Relaxed crystal structures

AgS2O6F2 (P21/c), relaxed in r2SCAN+rVV10:
{"group": "P2_1/c", "cell": {"a": 10.033, "b": 7.713, "c": 8.862, "beta": 113.85}, "sites": [["Ag", "2a", 0, 0, 0], ["Ag", "2d", 0.5, 0, 0.5], ["S", "4e", 0.1482, 0.226, 0.3265], ["S", "4e", 0.342, 0.7313, 0.2044], ["O", "4e", 0.0225, 0.2146, 0.1682], ["O", "4e", 0.1523, 0.1108, 0.9113], ["O", "4e", 0.206, 0.6942, 0.6859], ["O", "4e", 0.285, 0.1785, 0.3239], ["O", "4e", 0.3445, 0.6614, 0.0531], ["O", "4e", 0.4726, 0.665, 0.7945], ["F", "4e", 0.1149, 0.0873, 0.4354], ["F", "4e", 0.3619, 0.5692, 0.3168]]}

La5V3O7S6 (Pmmn), relaxed in r2SCAN+rVV10:
{"group": "Pmmn", "origin": 2, "cell": {"a": 3.797, "b": 17.906, "c": 10.206}, "sites": [["La", "2a", 0.25, 0.25, 0.2312], ["La", "4e", 0.25, 0.0867, 0.5862], ["La", "4e", 0.25, 0.6342, 0.0299], ["V", "2b", 0.25, 0.75, 0.313], ["V", "4e", 0.25, 0.0566, 0.2484], ["O", "2b", 0.25, 0.75, 0.9032], ["O", "4e", 0.25, 0.127, 0.1109], ["O", "4e", 0.25, 0.5029, 0.3961], ["O", "4e", 0.25, 0.6502, 0.289], ["S", "2a", 0.25, 0.25, 0.5392], ["S", "2a", 0.25, 0.25, 0.8574], ["S", "4e", 0.25, 0.013, 0.8511], ["S", "4e", 0.25, 0.6302, 0.6463]]}

Sr2CuCrO3S (P4/nmm), relaxed in r2SCAN+rVV10:
{"group": "P4/nmm", "origin": 2, "cell": {"a": 3.89, "c": 15.23}, "sites": [["Sr", "2c", 0.25, 0.25, 0.1847], ["Sr", "2c", 0.25, 0.25, 0.412], ["Cu", "2a", 0.75, 0.25, 0], ["Cr", "2c", 0.25, 0.25, 0.6955], ["O", "2c", 0.25, 0.25, 0.572], ["O", "4f", 0.75, 0.25, 0.2888], ["S", "2c", 0.25, 0.25, 0.9084]]}

Sr8Cu4Mn6O15S4 (C2/m), relaxed in r2SCAN+rVV10:
{"group": "C2/m", "cell": {"a": 5.466, "b": 34.144, "c": 5.465, "beta": 90.35}, "sites": [["Sr", "8j", 0.2422, 0.0579, 0.7576], ["Sr", "8j", 0.2476, 0.166, 0.7524], ["Cu", "4g", 0, 0.2501, 0], ["Cu", "4h", 0, 0.2501, 0.5], ["Mn", "4i", 0.2428, 0, 0.2426], ["Mn", "8j", 0.2463, 0.3876, 0.7463], ["O", "2a", 0, 0, 0], ["O", "2b", 0, 0.5, 0], ["O", "2c", 0, 0, 0.5], ["O", "4g", 0, 0.1148, 0], ["O", "4g", 0, 0.3815, 0], ["O", "4h", 0, 0.1185, 0.5], ["O", "4h", 0, 0.3779, 0.5], ["O", "8j", 0.2189, 0.4461, 0.7191], ["S", "8j", 0.2496, 0.2088, 0.2499]]}

Sr3Cu2Sc2O5S2 (I4/mmm), relaxed in HSE06:
{"group": "I4/mmm", "cell": {"a": 4.067, "c": 26.042}, "sites": [["Sr", "2b", 0, 0, 0.5], ["Sr", "4e", 0, 0, 0.3563], ["Sc", "4e", 0, 0, 0.0759], ["O", "8g", 0, 0.5, 0.086], ["O", "2a", 0, 0, 0], ["Cu", "4d", 0, 0.5, 0.25], ["S", "4e", 0, 0, 0.1982]]}

NiSO4 (Cmcm), relaxed in r2SCAN+rVV10:
{"group": "Cmcm", "cell": {"a": 5.159, "b": 7.797, "c": 6.232}, "sites": [["Ni", "4a", 0, 0, 0], ["S", "4c", 0, 0.3534, 0.25], ["O", "8f", 0, 0.253, 0.0532], ["O", "8g", 0.2357, 0.468, 0.25]]}

Na6Fe(SO4)4 (P21/c), relaxed in r2SCAN+rVV10:
{"group": "P2_1/c", "cell": {"a": 9.527, "b": 9.192, "c": 8.081, "beta": 112.96}, "sites": [["Na", "4e", 0.1215, 0.1293, 0.6922], ["Na", "4e", 0.3143, 0.512, 0.9617], ["Na", "4e", 0.4309, 0.6518, 0.5827], ["Fe", "2a", 0, 0, 0], ["S", "4e", 0.1458, 0.6993, 0.216], ["S", "4e", 0.3436, 0.1547, 0.159], ["O", "4e", 0.026, 0.6844, 0.6533], ["O", "4e", 0.1176, 0.6091, 0.3515], ["O", "4e", 0.133, 0.6066, 0.0616], ["O", "4e", 0.1992, 0.1063, 0.1774], ["O", "4e", 0.2972, 0.7315, 0.7959], ["O", "4e", 0.3409, 0.1851, 0.6455], ["O", "4e", 0.3569, 0.0892, 0], ["O", "4e", 0.4707, 0.1078, 0.3253]]}
